Relaxed structures from a DFT study of these cases:
- tetrakis(dimethylamido)zirconium adsorbed on a full inhibitor layer of (dimethylamino)trimethylsilane (bound by SiMe3(NMe2) → SiC5H14N* + ½ H2; 2.0 per nm²) on bare W(110)
- the reaction Zr(NMe2)4 → C8H23N4Zr* + H* (by C-H scission; Zr(NMe2)4 = tetrakis(dimethylamido)zirconium) at a full inhibitor layer of (dimethylamino)trimethylsilane (bound by SiMe3(NMe2) → SiC5H14N* + ½ H2; 2.0 per nm²) on bare W(110)
- the reaction Zr(NMe2)4 → Zr(NMe2)3* + NMe2* (Zr(NMe2)4 = tetrakis(dimethylamido)zirconium) at a full inhibitor layer of (dimethylamino)trimethylsilane (bound by SiMe3(NMe2) → SiC5H14N* + ½ H2; 2.0 per nm²) on bare W(110)
- the reaction [C5H14NSi]* + Zr(NMe2)4 → NMe2* + [C5H14NSi]Zr(NMe2)3* (Zr(NMe2)4 = tetrakis(dimethylamido)zirconium) at a full inhibitor layer of (dimethylamino)trimethylsilane (bound by SiMe3(NMe2) → SiC5H14N* + ½ H2; 2.0 per nm²) on bare W(110)
- tetrakis(dimethylamido)zirconium adsorbed on a full inhibitor layer of (dimethylamino)trimethylsilane (bound by SiMe3(NMe2) → SiC5H14N* + ½ H2; 2.0 per nm²), less one molecule per cell, on bare W(110)
- the reaction Zr(NMe2)4 → C8H23N4Zr* + H* (by C-H scission; Zr(NMe2)4 = tetrakis(dimethylamido)zirconium) at a full inhibitor layer of (dimethylamino)trimethylsilane (bound by SiMe3(NMe2) → SiC5H14N* + ½ H2; 2.0 per nm²), less one molecule per cell, on bare W(110)

They can include metastable forms and reference structures, such as a clean host or a free molecule. Learned potentials proposed many of the starting structures, and made any amorphous part.

A slab (C15H42N3Si3W84), relaxed in r2SCAN+rVV10 with the first 42 atoms held:
147
Lattice="12.9382 0 0 -5.9863 11.47 0 0 0 25" pbc="T T F"
W 3.862 0.273 6
W 11.586 0.819 6
W 6.373 1.365 6
W 1.159 1.912 6
W 8.883 2.458 6
W 3.669 3.004 6
W -1.545 3.55 6
W 6.179 4.096 6
W 0.965 4.643 6
W 8.69 5.189 6
W 3.476 5.735 6
W -1.738 6.281 6
W 5.986 6.827 6
W 0.772 7.374 6
W 8.497 7.92 6
W 3.283 8.466 6
W -1.931 9.012 6
W 5.793 9.558 6
W 0.579 10.104 6
W -4.635 10.651 6
W 3.09 11.197 6
W 0 0 8.235
W 7.724 0.546 8.235
W 2.51 1.092 8.235
W 10.235 1.639 8.235
W 5.021 2.185 8.235
W -0.193 2.731 8.235
W 7.531 3.277 8.235
W 2.317 3.823 8.235
W 10.042 4.37 8.235
W 4.828 4.916 8.235
W -0.386 5.462 8.235
W 7.338 6.008 8.235
W 2.124 6.554 8.235
W -3.09 7.101 8.235
W 4.635 7.647 8.235
W -0.579 8.193 8.235
W 7.145 8.739 8.235
W 1.931 9.285 8.235
W -3.283 9.832 8.235
W 4.441 10.378 8.235
W -0.772 10.924 8.235
W 3.868 0.269 10.473
W 11.59 0.819 10.48
W 6.368 1.374 10.458
W 1.159 1.898 10.491
W 8.883 2.464 10.481
W 3.662 2.989 10.466
W -1.537 3.559 10.46
W 6.185 4.115 10.469
W 0.956 4.634 10.475
W 8.685 5.187 10.488
W 3.475 5.732 10.463
W -1.746 6.267 10.474
W 5.981 6.833 10.472
W 0.778 7.38 10.485
W 8.485 7.906 10.474
W 3.28 8.468 10.482
W -1.933 9.011 10.46
W 5.813 9.561 10.456
W 0.581 10.104 10.488
W -4.621 10.663 10.474
W 3.072 11.181 10.463
W 10.22 1.654 12.56
W 5.077 2.173 12.589
W 2.31 3.814 12.609
W 4.803 4.912 12.6
W -0.406 5.432 12.637
W 2.116 6.542 12.626
W -3.108 7.087 12.62
W 4.6 7.666 12.607
W -0.597 8.177 12.617
W 7.128 8.776 12.608
W -3.29 9.821 12.595
W 4.423 10.354 12.618
W -0.746 10.908 12.618
W 0.008 0.04 12.721
W 7.75 0.497 12.664
W -0.183 2.734 12.681
W 7.558 3.263 12.66
W 9.997 4.38 12.733
W 7.302 6.048 12.744
W 2.568 1.088 12.766
W 1.876 9.22 12.813
C 9.414 0.265 14.291
H 4.306 10.956 14.469
C -0.223 1.31 14.621
H 9.901 1.165 14.74
H -0.193 2.448 14.718
H 7.951 3.227 14.713
C 8.963 3.758 14.654
H 11.759 1.06 15.098
H 5.059 5.652 15.102
N 7.146 5.996 15.137
N 2.715 1.108 15.192
H 4.278 2.532 15.216
H 9.592 3.03 15.185
H -2.832 7.249 15.216
N 1.874 9.343 15.22
H 4.603 0.197 15.257
H 6.1 7.821 15.344
H 7.861 7.967 15.315
H 2.665 3.229 15.378
H 6.038 4.192 15.366
H 2.401 7.312 15.433
H -0.19 9.815 15.402
H -2.726 10.527 15.381
H 0.19 8.089 15.457
H 3.775 8.423 15.452
H 6.421 1.057 15.58
C 5.955 5.252 15.607
C 3.612 0.041 15.691
C 3.294 2.385 15.674
C 7.035 7.364 15.684
H -4.85 9.882 15.652
Si 2.424 11.018 15.696
Si 8.665 5.216 15.758
C 2.749 8.285 15.792
C 0.521 9.083 15.778
Si 1.05 0.86 15.877
C -2.935 6.496 16.008
H -1.968 5.988 16.071
C 7.08 0.673 16.357
C -5.131 10.57 16.447
H 5.818 5.376 16.689
H 6.752 10.393 16.675
H 3.695 0.076 16.788
H 7.61 1.528 16.793
H 3.406 2.378 16.767
H 7.048 7.358 16.785
H 2.713 8.296 16.889
H 0.542 9.111 16.877
H 4.481 10.204 16.9
H -3.111 7.026 16.951
C 3.616 10.825 17.14
H 6.493 0.21 17.154
H 0.871 3.012 17.165
H -4.547 10.348 17.343
H 9.97 0.351 17.409
C 0.842 1.945 17.397
H 7.58 3.783 17.529
C 8.317 4.587 17.503
H -0.142 1.727 17.824
H 9.251 4.192 17.916
H 3.136 10.407 18.029
H 1.582 1.743 18.176
H 7.98 5.379 18.178

A slab (C23H66N7Si3W84Zr, net moment 1 μB), relaxed in r2SCAN+rVV10 with the first 42 atoms held:
184
Lattice="12.9382 0 0 -5.9863 11.47 0 0 0 30" pbc="T T F"
W 3.862 0.273 6
W 11.586 0.819 6
W 6.373 1.365 6
W 1.159 1.912 6
W 8.883 2.458 6
W 3.669 3.004 6
W -1.545 3.55 6
W 6.179 4.096 6
W 0.965 4.643 6
W 8.69 5.189 6
W 3.476 5.735 6
W -1.738 6.281 6
W 5.986 6.827 6
W 0.772 7.374 6
W 8.497 7.92 6
W 3.283 8.466 6
W -1.931 9.012 6
W 5.793 9.558 6
W 0.579 10.104 6
W -4.635 10.651 6
W 3.09 11.197 6
W 0 0 8.235
W 7.724 0.546 8.235
W 2.51 1.092 8.235
W 10.235 1.639 8.235
W 5.021 2.185 8.235
W -0.193 2.731 8.235
W 7.531 3.277 8.235
W 2.317 3.823 8.235
W 10.042 4.37 8.235
W 4.828 4.916 8.235
W -0.386 5.462 8.235
W 7.338 6.008 8.235
W 2.124 6.554 8.235
W -3.09 7.101 8.235
W 4.635 7.647 8.235
W -0.579 8.193 8.235
W 7.145 8.739 8.235
W 1.931 9.285 8.235
W -3.283 9.832 8.235
W 4.441 10.378 8.235
W -0.772 10.924 8.235
W 3.868 0.267 10.472
W 11.589 0.819 10.48
W 6.366 1.375 10.457
W 1.158 1.896 10.49
W 8.881 2.467 10.479
W 3.658 2.986 10.469
W -1.538 3.558 10.457
W 6.186 4.117 10.471
W 0.955 4.629 10.477
W 8.684 5.189 10.485
W 3.477 5.732 10.465
W -1.744 6.266 10.475
W 5.981 6.835 10.469
W 0.781 7.383 10.486
W 8.488 7.906 10.476
W 3.28 8.471 10.482
W -1.93 9.01 10.461
W 5.814 9.562 10.456
W 0.583 10.104 10.488
W -4.621 10.662 10.476
W 3.072 11.184 10.463
W 10.22 1.663 12.557
W 5.069 2.167 12.586
W 2.301 3.794 12.624
W 4.81 4.93 12.611
W -0.41 5.42 12.629
W 2.121 6.562 12.645
W -3.106 7.089 12.62
W 4.612 7.687 12.605
W -0.583 8.169 12.614
W 7.129 8.781 12.608
W -3.287 9.816 12.592
W 4.424 10.366 12.621
W -0.74 10.903 12.615
W 0.008 0.045 12.726
W 7.753 0.504 12.661
W -0.18 2.728 12.687
W 7.552 3.264 12.654
W 9.989 4.381 12.731
W 7.295 6.048 12.741
W 2.568 1.08 12.768
W 1.889 9.226 12.82
H 3.09 5.127 13.725
C 9.411 0.294 14.281
H 4.293 10.973 14.469
C -0.206 1.312 14.645
H 9.914 1.191 14.723
H -0.114 2.444 14.745
H 7.951 3.249 14.714
C 8.971 3.764 14.657
H 11.766 1.1 15.122
H 5.063 5.617 15.14
N 7.137 5.981 15.13
H -2.964 7.36 15.14
N 2.715 1.042 15.187
H 4.243 2.507 15.22
H 9.588 3.035 15.197
N 1.896 9.397 15.225
H 4.615 0.16 15.253
H 7.789 7.971 15.256
H -2.696 10.467 15.349
H 2.612 3.153 15.416
H 6.056 4.159 15.359
H 2.505 7.392 15.437
H 6.038 7.767 15.383
H 0.223 8.119 15.401
H -0.171 9.84 15.438
H 3.83 8.554 15.487
H -4.802 9.814 15.525
H 6.384 1.086 15.558
C 5.971 5.215 15.619
C 3.269 2.322 15.687
Si 8.678 5.243 15.733
C 7.005 7.345 15.674
Si 2.412 11.08 15.697
C -2.363 11.452 15.675
H 1.008 5.793 15.797
C 2.803 8.375 15.808
C 0.547 9.096 15.774
Si 1.055 0.771 15.88
H -1.973 6.109 15.858
C -2.959 6.571 15.906
C 7.052 0.726 16.338
C -5.127 10.452 16.345
H 0.024 4.539 16.533
H 3.153 5.31 16.494
H 6.752 10.241 16.519
H 5.858 5.322 16.705
C 0.533 5.491 16.739
H 3.7 0 16.775
H 7.567 1.595 16.761
H 3.392 2.301 16.777
H 7.08 7.352 16.772
H -3.071 7.067 16.878
H 2.749 8.383 16.906
H 0.576 9.059 16.873
H 4.524 10.401 16.869
H -0.231 6.227 16.995
H 6.478 0.26 17.144
C 3.606 10.924 17.144
H -4.572 10.194 17.251
H 1.028 2.8 17.41
H 9.869 0.463 17.47
C 0.901 1.72 17.494
C 8.392 4.66 17.505
C 2.801 5.214 17.519
H 7.677 3.838 17.578
N 1.48 5.344 17.824
H 4.87 7.204 17.79
H -0.099 1.531 17.896
H 9.347 4.303 17.905
H 3.172 10.405 18.003
H 1.617 1.361 18.24
H 3.449 4.696 18.228
H 8.052 5.465 18.164
H 5.276 8.805 18.435
H -1.452 8.055 18.553
C 4.999 7.776 18.71
H -0.037 10.068 18.813
H -0.913 6.533 19.267
H 5.851 7.35 19.262
Zr 2.018 6.7 19.393
C -0.88 7.621 19.39
N 0.484 8.106 19.407
N 3.784 7.735 19.483
C 0.522 9.535 19.601
H 1.55 9.905 19.584
H -1.421 7.864 20.318
H 0.056 4.79 20.532
H 3.993 9.614 20.451
H 0.071 9.833 20.561
C 3.856 8.546 20.682
N 1.957 5.51 21.072
C 0.785 4.705 21.343
H 4.683 8.241 21.341
H 2.93 8.459 21.268
H 1.041 3.639 21.432
H 3.836 5.965 21.882
C 2.948 5.374 22.114
H 3.266 4.327 22.232
H 0.284 5.004 22.277
H 2.566 5.706 23.092

A slab (C23H66N7Si3W84Zr), relaxed in r2SCAN+rVV10 with the first 42 atoms held:
184
Lattice="12.9382 0 0 -5.9863 11.47 0 0 0 30" pbc="T T F"
W 3.862 0.273 6
W 11.586 0.819 6
W 6.373 1.365 6
W 1.159 1.912 6
W 8.883 2.458 6
W 3.669 3.004 6
W -1.545 3.55 6
W 6.179 4.096 6
W 0.965 4.643 6
W 8.69 5.189 6
W 3.476 5.735 6
W -1.738 6.281 6
W 5.986 6.827 6
W 0.772 7.374 6
W 8.497 7.92 6
W 3.283 8.466 6
W -1.931 9.012 6
W 5.793 9.558 6
W 0.579 10.104 6
W -4.635 10.651 6
W 3.09 11.197 6
W 0 0 8.235
W 7.724 0.546 8.235
W 2.51 1.092 8.235
W 10.235 1.639 8.235
W 5.021 2.185 8.235
W -0.193 2.731 8.235
W 7.531 3.277 8.235
W 2.317 3.823 8.235
W 10.042 4.37 8.235
W 4.828 4.916 8.235
W -0.386 5.462 8.235
W 7.338 6.008 8.235
W 2.124 6.554 8.235
W -3.09 7.101 8.235
W 4.635 7.647 8.235
W -0.579 8.193 8.235
W 7.145 8.739 8.235
W 1.931 9.285 8.235
W -3.283 9.832 8.235
W 4.441 10.378 8.235
W -0.772 10.924 8.235
W -1.543 3.549 10.445
W 3.86 0.277 10.48
W 11.585 0.813 10.485
W 6.366 1.377 10.456
W 1.17 1.903 10.494
W 8.885 2.455 10.476
W 3.677 3.006 10.492
W 6.198 4.113 10.471
W 0.965 4.644 10.468
W 8.677 5.187 10.482
W 3.478 5.727 10.494
W -1.743 6.27 10.456
W 5.976 6.817 10.486
W 0.778 7.395 10.47
W 8.485 7.912 10.465
W 3.273 8.46 10.486
W -1.935 9.019 10.457
W 5.809 9.559 10.458
W 0.578 10.107 10.48
W -4.626 10.66 10.469
W 3.073 11.181 10.462
W 7.732 0.5 12.649
W 10.2 1.644 12.588
W 5.088 2.181 12.621
W -0.437 5.433 12.573
W -3.08 7.09 12.581
W 4.627 7.682 12.623
W -0.6 8.174 12.608
W 7.124 8.78 12.601
W -3.294 9.82 12.596
W 4.399 10.358 12.628
W -0.748 10.903 12.607
W 12.911 0.048 12.707
W 2.534 1.086 12.747
W -0.189 2.737 12.653
W 7.551 3.264 12.655
W 2.263 3.817 12.695
W 10.013 4.377 12.677
W 4.854 4.973 12.731
W 2.143 6.535 12.687
W 7.375 6.044 12.772
W 1.871 9.202 12.789
H 3.39 2.496 13.68
C 9.328 0.232 14.309
N 2.427 5.158 14.399
H 4.134 10.857 14.523
C -0.366 1.392 14.581
C 9.079 3.564 14.568
H -0.05 2.482 14.696
H 7.979 3.258 14.688
H 9.843 1.065 14.825
C 3.827 5.127 14.793
H 11.572 1.362 15.035
H 9.594 2.731 15.063
H -3.589 9.954 15.11
H 0.471 4.956 15.164
N 1.846 9.351 15.217
H -1.983 10.695 15.244
H 5.819 0.45 15.341
H 4.149 6.077 15.302
N 7.883 6.148 15.255
H -3.684 7.761 15.26
N 2.4 0.579 15.365
H -1.754 6.363 15.371
H 2.749 7.486 15.364
H 7.554 8.217 15.368
H -0.26 9.484 15.385
H 4.043 4.259 15.47
C 1.502 5.096 15.51
H 0.386 7.851 15.47
H 3.88 8.818 15.455
H 4.225 1.599 15.626
H 6.228 4.897 15.582
H 5.903 6.638 15.613
C -3.005 10.728 15.625
Si 2.16 11.086 15.626
C 8.295 7.487 15.701
H 6.493 9.946 15.692
Si 9.128 4.949 15.777
C 2.894 8.485 15.785
C 0.559 8.886 15.781
Si 0.687 0.674 15.905
H 2.791 2.563 15.944
C 6.607 5.863 15.921
C 6.598 0.531 16.096
C 3.225 1.574 16.061
H 1.491 6.037 16.1
H 6.841 1.596 16.174
H 1.724 4.237 16.176
C -2.171 5.748 16.171
H -1.467 4.932 16.366
C 6.944 10.519 16.505
H -2.989 10.484 16.702
H 8.371 7.532 16.802
H 2.84 8.472 16.886
H 0.567 8.94 16.882
H 6.705 5.88 17.013
H 7.679 9.898 17.019
H 6.232 0.183 17.07
H 3.304 1.344 17.132
H -2.26 6.339 17.088
H 5.126 8.248 17.055
H 4.121 10.655 17.157
H 6.166 10.763 17.234
C 3.14 11.122 17.24
H 5.465 3.71 17.333
H 1.04 2.723 17.391
H 7.75 3.611 17.428
H 9.277 0.699 17.522
C 0.583 1.736 17.465
C 8.64 4.242 17.465
Zr 3.415 5.63 17.53
H -0.479 1.874 17.693
H 9.471 3.614 17.805
H 0.473 4.894 17.963
H 4.948 2.208 18.089
C 5.392 7.997 18.08
H 6.49 7.988 18.128
H 2.6 10.641 18.062
C 5.018 3.291 18.242
H 8.484 5.008 18.231
H -0.222 6.509 18.153
H 1.033 1.229 18.324
N 3.721 3.888 18.509
N 4.851 6.719 18.49
C 0.51 5.803 18.568
N 1.843 6.376 18.604
H 5.046 8.814 18.732
H 5.722 3.47 19.068
H 1.139 8.282 19.182
H 2.923 2.21 19.5
C 1.867 7.519 19.497
H 2.855 7.975 19.517
H 0.174 5.532 19.579
C 3.071 3.289 19.65
H 2.096 3.747 19.821
H 6.48 6.244 19.75
C 5.386 6.358 19.789
H 4.952 5.426 20.149
H 5.171 7.141 20.531
H 1.599 7.226 20.523
H 3.675 3.409 20.563

A slab (C23H66N7Si3W84Zr), relaxed in r2SCAN+rVV10 with the first 42 atoms held:
184
Lattice="12.9382 0 0 -5.9863 11.47 0 0 0 30" pbc="T T F"
W 3.862 0.273 6
W 11.586 0.819 6
W 6.373 1.365 6
W 1.159 1.912 6
W 8.883 2.458 6
W 3.669 3.004 6
W -1.545 3.55 6
W 6.179 4.096 6
W 0.965 4.643 6
W 8.69 5.189 6
W 3.476 5.735 6
W -1.738 6.281 6
W 5.986 6.827 6
W 0.772 7.374 6
W 8.497 7.92 6
W 3.283 8.466 6
W -1.931 9.012 6
W 5.793 9.558 6
W 0.579 10.104 6
W -4.635 10.651 6
W 3.09 11.197 6
W 0 0 8.235
W 7.724 0.546 8.235
W 2.51 1.092 8.235
W 10.235 1.639 8.235
W 5.021 2.185 8.235
W -0.193 2.731 8.235
W 7.531 3.277 8.235
W 2.317 3.823 8.235
W 10.042 4.37 8.235
W 4.828 4.916 8.235
W -0.386 5.462 8.235
W 7.338 6.008 8.235
W 2.124 6.554 8.235
W -3.09 7.101 8.235
W 4.635 7.647 8.235
W -0.579 8.193 8.235
W 7.145 8.739 8.235
W 1.931 9.285 8.235
W -3.283 9.832 8.235
W 4.441 10.378 8.235
W -0.772 10.924 8.235
W 3.869 0.273 10.469
W 11.595 0.823 10.471
W 6.377 1.378 10.473
W 1.167 1.919 10.476
W 8.882 2.461 10.488
W 3.671 2.986 10.473
W -1.54 3.549 10.451
W 6.183 4.111 10.477
W 0.973 4.657 10.495
W 8.681 5.184 10.484
W 3.47 5.719 10.47
W -1.75 6.268 10.472
W 5.974 6.825 10.468
W 0.774 7.374 10.466
W 8.484 7.906 10.472
W 3.269 8.444 10.483
W -1.936 9.016 10.463
W 5.793 9.55 10.453
W 0.587 10.117 10.477
W -4.627 10.667 10.472
W 3.087 11.2 10.473
W 0.035 0.018 12.607
W 10.314 1.669 12.593
W 5.091 2.169 12.614
W 2.305 3.837 12.627
W 4.788 4.911 12.617
W -0.465 5.5 12.582
W -3.132 7.104 12.619
W 4.572 7.65 12.598
W -0.61 8.214 12.605
W 7.123 8.767 12.607
W 1.886 9.253 12.625
W -3.28 9.811 12.617
W -0.714 10.908 12.613
W 7.801 0.521 12.738
W 2.559 1.049 12.725
W -0.159 2.714 12.709
W 7.568 3.258 12.664
W 9.991 4.399 12.728
W 7.297 6.061 12.72
W 4.409 10.35 12.656
W 2.074 6.569 12.909
C 9.474 0.429 14.4
H 10.269 1.265 14.549
H 4.187 10.977 14.547
C 0.902 3.327 14.605
H 7.942 3.261 14.713
H 1.949 3.788 14.652
C 8.931 3.838 14.661
H 5.067 5.559 14.934
N 1.723 6.488 14.915
H 4.78 1.527 15.043
N 2.72 1.101 15.122
H 9.605 3.124 15.14
H 0.334 4.09 15.145
H -0.332 5.892 15.11
N 7.105 6.041 15.124
H 6.821 11.225 15.125
H -0.047 7.615 15.229
H 2.723 8.781 15.232
H 6.105 4.176 15.343
H -2.747 7.22 15.258
H 5.958 7.798 15.262
H 7.708 8.063 15.32
H -3.881 10.546 15.296
H 3.759 2.943 15.355
H -2.135 10.81 15.373
C 5.937 5.236 15.53
C 0.397 6.636 15.482
C 3.885 1.884 15.578
Si 1.188 1.862 15.693
C 6.901 7.403 15.654
H 1.276 9.692 15.675
C -3.105 11.213 15.68
H 6.339 0.177 15.786
H 3.036 5.081 15.834
Si 8.606 5.28 15.766
H 3.638 6.732 15.752
C -0.076 0.51 15.924
C 2.731 6.136 15.895
H 4.885 9.709 15.866
H 11.874 0.96 16.004
Si 8.795 0.439 16.142
C -3.035 6.578 16.099
C 2.181 9.232 16.077
H 6.772 1.801 16.27
H -2.128 6.071 16.442
C 6.985 0.745 16.457
H 5.688 5.395 16.591
H 0.408 6.532 16.58
H 4.057 1.746 16.656
H 1.902 8.386 16.736
H 6.861 7.398 16.757
H -0.73 9.445 16.787
N 3.028 10.211 16.798
H -3.153 11.239 16.781
H 10.234 2.358 16.876
H 2.373 6.31 16.919
H -3.389 7.218 16.915
C 4.425 9.711 16.861
H -5.846 11.451 16.861
H 4.426 8.683 17.231
C 9.761 1.501 17.357
H 6.713 0.545 17.504
C 1.471 2.495 17.457
H 2.165 3.338 17.491
H 7.521 3.832 17.549
C 8.194 4.692 17.525
H 5.02 10.338 17.525
H -1.449 8.165 17.767
C -1.065 9.192 17.795
H 10.55 0.943 17.864
H 0.511 2.847 17.851
H 9.119 4.403 18.033
H -1.902 9.856 18.047
H 1.835 1.721 18.139
H 9.081 1.884 18.12
H 7.74 5.492 18.121
Zr 1.987 9.722 18.731
N 0.008 9.328 18.751
H 2.781 5.986 19.282
H 4.882 7.232 19.314
H 1.249 6.85 19.45
N 2.957 8.081 19.487
H 4.865 8.964 19.65
C 2.287 6.827 19.788
H 6.261 0.512 19.946
C 4.353 8.024 19.865
N 2.275 11.334 19.967
H 7.454 1.815 20.073
C -0.417 9.08 20.116
H -0.82 8.065 20.24
H 4.339 11.005 20.221
H 9.834 1.226 20.338
C 7.223 0.785 20.385
H -1.19 9.792 20.436
C 9.531 0.198 20.577
H 0.426 9.181 20.816
H 2.295 6.613 20.867
H 4.473 7.817 20.938
H 7.107 0.795 21.479
H 9.492 0.108 21.672

A slab (C23H66N7Si3W84Zr), relaxed in r2SCAN+rVV10 with the first 42 atoms held:
184
Lattice="12.9382 0 0 -5.9863 11.47 0 0 0 30" pbc="T T F"
W 3.862 0.273 6
W 11.586 0.819 6
W 6.373 1.365 6
W 1.159 1.912 6
W 8.883 2.458 6
W 3.669 3.004 6
W -1.545 3.55 6
W 6.179 4.096 6
W 0.965 4.643 6
W 8.69 5.189 6
W 3.476 5.735 6
W -1.738 6.281 6
W 5.986 6.827 6
W 0.772 7.374 6
W 8.497 7.92 6
W 3.283 8.466 6
W -1.931 9.012 6
W 5.793 9.558 6
W 0.579 10.104 6
W -4.635 10.651 6
W 3.09 11.197 6
W 0 0 8.235
W 7.724 0.546 8.235
W 2.51 1.092 8.235
W 10.235 1.639 8.235
W 5.021 2.185 8.235
W -0.193 2.731 8.235
W 7.531 3.277 8.235
W 2.317 3.823 8.235
W 10.042 4.37 8.235
W 4.828 4.916 8.235
W -0.386 5.462 8.235
W 7.338 6.008 8.235
W 2.124 6.554 8.235
W -3.09 7.101 8.235
W 4.635 7.647 8.235
W -0.579 8.193 8.235
W 7.145 8.739 8.235
W 1.931 9.285 8.235
W -3.283 9.832 8.235
W 4.441 10.378 8.235
W -0.772 10.924 8.235
W -1.544 3.548 10.45
W 3.871 0.273 10.468
W 11.593 0.823 10.472
W 6.377 1.379 10.474
W 1.165 1.917 10.475
W 8.882 2.463 10.49
W 3.669 2.986 10.475
W 6.184 4.113 10.48
W 0.972 4.653 10.493
W 8.68 5.184 10.489
W 3.468 5.719 10.471
W -1.751 6.266 10.473
W 5.974 6.826 10.47
W 0.774 7.371 10.465
W 8.485 7.907 10.468
W 3.27 8.442 10.483
W -1.934 9.017 10.46
W 5.793 9.551 10.453
W 0.588 10.116 10.478
W -4.627 10.668 10.47
W 3.087 11.201 10.472
W 0.032 0.019 12.608
W 10.308 1.67 12.6
W 5.089 2.173 12.619
W 2.306 3.826 12.631
W 4.797 4.909 12.607
W -0.461 5.494 12.577
W -3.115 7.107 12.607
W 4.576 7.645 12.599
W -0.604 8.209 12.608
W 7.124 8.769 12.6
W 1.881 9.242 12.623
W -3.272 9.809 12.609
W 4.401 10.345 12.649
W -0.711 10.91 12.612
W 7.797 0.522 12.731
W 2.562 1.048 12.72
W -0.165 2.713 12.71
W 7.556 3.27 12.678
W 9.985 4.397 12.743
W 7.309 6.075 12.727
W 2.081 6.556 12.91
C 9.457 0.412 14.39
H 10.259 1.245 14.538
H 4.154 10.949 14.546
C 0.876 3.263 14.623
H 7.815 3.425 14.717
H 1.935 3.684 14.67
C 8.875 3.864 14.678
N 1.76 6.394 14.909
H 6.847 11.083 14.993
N 2.704 1.054 15.124
H 4.749 1.536 15.083
H 6.508 8.245 15.137
H 9.451 3.087 15.188
H 0.32 4.029 15.172
H 5.181 6.345 15.175
N 7.265 6.279 15.164
H 0.044 7.609 15.213
H 2.6 8.917 15.185
H -3.837 10.479 15.241
H -0.27 5.885 15.309
H 8.277 8.14 15.283
H -2.101 10.795 15.345
H 3.691 2.919 15.407
H 5.844 4.715 15.38
H 3.491 5.319 15.371
H -2.476 7.037 15.369
C 0.479 6.657 15.544
C 3.84 1.86 15.611
C 7.339 7.687 15.601
Si 1.136 1.757 15.667
C 5.974 5.766 15.657
C -3.086 11.16 15.653
C -0.081 0.347 15.818
Si 8.649 5.312 15.805
H 1.127 9.692 15.809
H 6.307 0.239 15.933
H 11.848 0.738 15.921
C 2.658 5.797 15.878
H 4.756 9.639 15.918
H 6.821 1.907 15.98
Si 8.779 0.467 16.132
C 2.088 9.267 16.097
C -2.849 6.432 16.202
C 7.002 0.924 16.422
H 2.144 5.037 16.484
H -2.023 5.8 16.544
H 3.063 6.549 16.582
H 0.576 6.669 16.643
H 3.997 1.708 16.69
H 5.884 5.873 16.749
H 7.236 7.769 16.697
H 1.937 8.366 16.713
H -5.825 11.251 16.726
H 10.528 2.162 16.756
N 2.922 10.248 16.837
H -3.15 11.152 16.754
C 4.303 9.703 16.916
H -3.127 7.094 17.029
H -1.312 9.619 17.167
C 9.833 1.515 17.295
H 4.273 8.681 17.309
H 6.766 0.981 17.491
C 1.343 2.299 17.474
H 7.382 3.939 17.528
C 8.138 4.727 17.538
H 2.065 3.109 17.597
H -0.217 8.317 17.612
H 4.927 10.325 17.557
H 0.377 2.665 17.84
H 9.186 2.163 17.885
H 10.421 0.911 17.991
C -0.833 9.122 18.02
H 1.643 1.474 18.128
H 9.023 4.342 18.052
H 7.754 5.555 18.145
H 4.646 0.232 18.588
H -1.619 8.652 18.627
H 1.673 5.886 18.833
N -0.043 10.052 18.813
H 4.054 6.632 18.855
Zr 1.955 9.728 18.852
H 0.425 7.006 19.407
N 2.371 7.805 19.39
C -0.864 11.102 19.376
H 7.761 1.147 19.483
H 4.436 8.238 19.494
C 1.458 6.688 19.552
C 3.747 7.392 19.589
H 5.714 0.299 20.005
H -1.666 10.68 19.997
C 8.415 0.872 20.316
H 9.301 1.517 20.255
N 2.789 10.936 20.262
H 1.539 6.26 20.561
H 3.893 6.966 20.592
H 7.887 1.111 21.25
H 3.929 9.526 21.325
C 3.702 10.592 21.334
H 4.646 11.148 21.25
H 3.267 10.832 22.313
